Relaxed crystal structures

YNb6Sn6 (P6/mmm), relaxed in r2SCAN:
{"group": "P6/mmm", "cell": {"a": 5.779, "c": 9.615}, "sites": [["Y", "1a", 0, 0, 0], ["Nb", "6i", 0.5, 0, 0.2496], ["Sn", "2c", "1/3", "2/3", 0], ["Sn", "2d", "1/3", "2/3", 0.5], ["Sn", "2e", 0, 0, 0.3252]]}

CsNb3SnSb4 (P6/mmm), relaxed in r2SCAN:
{"group": "P6/mmm", "cell": {"a": 5.836, "c": 9.393}, "sites": [["Cs", "1a", 0, 0, 0], ["Nb", "3g", 0.5, 0, 0.5], ["Sn", "1b", 0, 0, 0.5], ["Sb", "4h", "1/3", "2/3", 0.2518]]}

CsNb3Sn5 (P6/mmm), relaxed in r2SCAN:
{"group": "P6/mmm", "cell": {"a": 5.684, "c": 9.981}, "sites": [["Cs", "1a", 0, 0, 0], ["Nb", "3g", 0.5, 0, 0.5], ["Sn", "1b", 0, 0, 0.5], ["Sn", "4h", "1/3", "2/3", 0.251]]}

Cs2Nb3Sn5I (R-3m), relaxed in r2SCAN:
{"group": "R-3m", "cell": {"a": 5.667, "c": 43.966}, "sites": [["Cs", "6c", 0, 0, 0.1164], ["Nb", "9e", 0.5, 0, 0], ["Sn", "3a", 0, 0, 0], ["Sn", "6c", 0, 0, 0.3899], ["Sn", "6c", 0, 0, 0.2765], ["I", "3b", 0, 0, 0.5]]}

Cs2Nb3Sn5I (P-6m2), relaxed in r2SCAN:
{"group": "P-6m2", "cell": {"a": 5.672, "c": 14.812}, "sites": [["Cs", "2g", 0, 0, 0.3458], ["Nb", "3j", 0.4999, 0.5001, 0], ["Sn", "1a", 0, 0, 0], ["Sn", "2h", "1/3", "2/3", 0.1682], ["Sn", "2i", "2/3", "1/3", 0.1684], ["I", "1d", "1/3", "2/3", 0.5]]}

Rb2Nb3Sn5I (P-6m2), relaxed in r2SCAN:
{"group": "P-6m2", "cell": {"a": 5.65, "c": 14.29}, "sites": [["Rb", "2g", 0, 0, 0.3489], ["Nb", "3j", 0.4999, 0.5001, 0], ["Sn", "1a", 0, 0, 0], ["Sn", "2h", "1/3", "2/3", 0.1747], ["Sn", "2i", "2/3", "1/3", 0.1751], ["I", "1d", "1/3", "2/3", 0.5]]}

Cs2Nb3Sn5I (P-6m2), relaxed in PBEsol:
{"group": "P-6m2", "cell": {"a": 5.61, "c": 14.365}, "sites": [["Cs", "2g", 0, 0, 0.346], ["Nb", "3j", 0.4999, 0.5001, 0], ["Sn", "1a", 0, 0, 0], ["Sn", "2h", "1/3", "2/3", 0.1724], ["Sn", "2i", "2/3", "1/3", 0.1725], ["I", "1d", "1/3", "2/3", 0.5]]}

Cs2Nb3Sn5Br (R-3m), relaxed in r2SCAN:
{"group": "R-3m", "cell": {"a": 5.655, "c": 42.418}, "sites": [["Cs", "6c", 0, 0, 0.1211], ["Nb", "9e", 0.5, 0, 0], ["Sn", "3a", 0, 0, 0], ["Sn", "6c", 0, 0, 0.392], ["Sn", "6c", 0, 0, 0.2743], ["Br", "3b", 0, 0, 0.5]]}

CsBr (Pm-3m), relaxed in r2SCAN:
{"group": "Pm-3m", "cell": {"a": 4.324}, "sites": [["Cs", "1a", 0, 0, 0], ["Br", "1b", 0.5, 0.5, 0.5]]}

Cs2Nb3Sn5Br (P-6m2), relaxed in r2SCAN:
{"group": "P-6m2", "cell": {"a": 5.657, "c": 14.47}, "sites": [["Cs", "2g", 0, 0, 0.3558], ["Nb", "3j", 0.4999, 0.5001, 0], ["Sn", "1a", 0, 0, 0], ["Sn", "2h", "1/3", "2/3", 0.1724], ["Sn", "2i", "2/3", "1/3", 0.1726], ["Br", "1d", "1/3", "2/3", 0.5]]}

Cs2Nb3Sn5Br (P-3m1), relaxed in r2SCAN:
{"group": "P-3m1", "cell": {"a": 5.671, "c": 15.938}, "sites": [["Cs", "2d", "1/3", "2/3", 0.3836], ["Nb", "3e", 0.5, 0, 0], ["Sn", "1a", 0, 0, 0], ["Sn", "2d", "1/3", "2/3", 0.1533], ["Sn", "2d", "1/3", "2/3", 0.8406], ["Br", "1b", 0, 0, 0.5]]}
